Relaxed crystal structures

Rb2Pb(CO3)2 (R-3m), relaxed in r2SCAN:
{"group": "R-3m", "cell": {"a": 5.591, "c": 19.651}, "sites": [["Rb", "6c", 0, 0, 0.2054], ["Pb", "3a", 0, 0, 0], ["C", "6c", 0, 0, 0.4154], ["O", "18h", 0.1334, 0.8666, 0.5839]]}

Rb2Ca(CO3)2 (R-3m), relaxed in r2SCAN:
{"group": "R-3m", "cell": {"a": 5.497, "c": 18.484}, "sites": [["Rb", "6c", 0, 0, 0.2105], ["Ca", "3a", 0, 0, 0], ["C", "6c", 0, 0, 0.4073], ["O", "18h", 0.1355, 0.8645, 0.5923]]}

RbY(CO3)2 (R-3m), relaxed in r2SCAN:
{"group": "R-3m", "cell": {"a": 5.345, "c": 17.859}, "sites": [["Rb", "3b", 0, 0, 0.5], ["Y", "3a", 0, 0, 0], ["C", "6c", 0, 0, 0.2604], ["O", "18h", 0.8615, 0.1385, 0.2597]]}

Rb2Sn(BO3)2 (R-3m), relaxed in r2SCAN:
{"group": "R-3m", "cell": {"a": 5.246, "c": 18.772}, "sites": [["Rb", "6c", 0, 0, 0.2072], ["Sn", "3a", 0, 0, 0], ["B", "6c", 0, 0, 0.3948], ["O", "18h", 0.1518, 0.8482, 0.6014]]}

RbLa(CO3)2 (R-3m), relaxed in r2SCAN:
{"group": "R-3m", "cell": {"a": 5.547, "c": 18.352}, "sites": [["Rb", "3b", 0, 0, 0.5], ["La", "3a", 0, 0, 0], ["C", "6c", 0, 0, 0.256], ["O", "18h", 0.8664, 0.1336, 0.2557]]}

RbSb(BO3)2 (R-3m), relaxed in r2SCAN:
{"group": "R-3m", "cell": {"a": 5.074, "c": 17.742}, "sites": [["Rb", "3b", 0, 0, 0.5], ["Sb", "3a", 0, 0, 0], ["B", "6c", 0, 0, 0.2717], ["O", "18h", 0.8443, 0.1557, 0.267]]}

Rb2Zr(BO3)2 (R-3m), relaxed in r2SCAN:
{"group": "R-3m", "cell": {"a": 5.342, "c": 18.524}, "sites": [["Rb", "6c", 0, 0, 0.2092], ["Zr", "3a", 0, 0, 0], ["B", "6c", 0, 0, 0.3984], ["O", "18h", 0.1491, 0.8509, 0.6007]]}
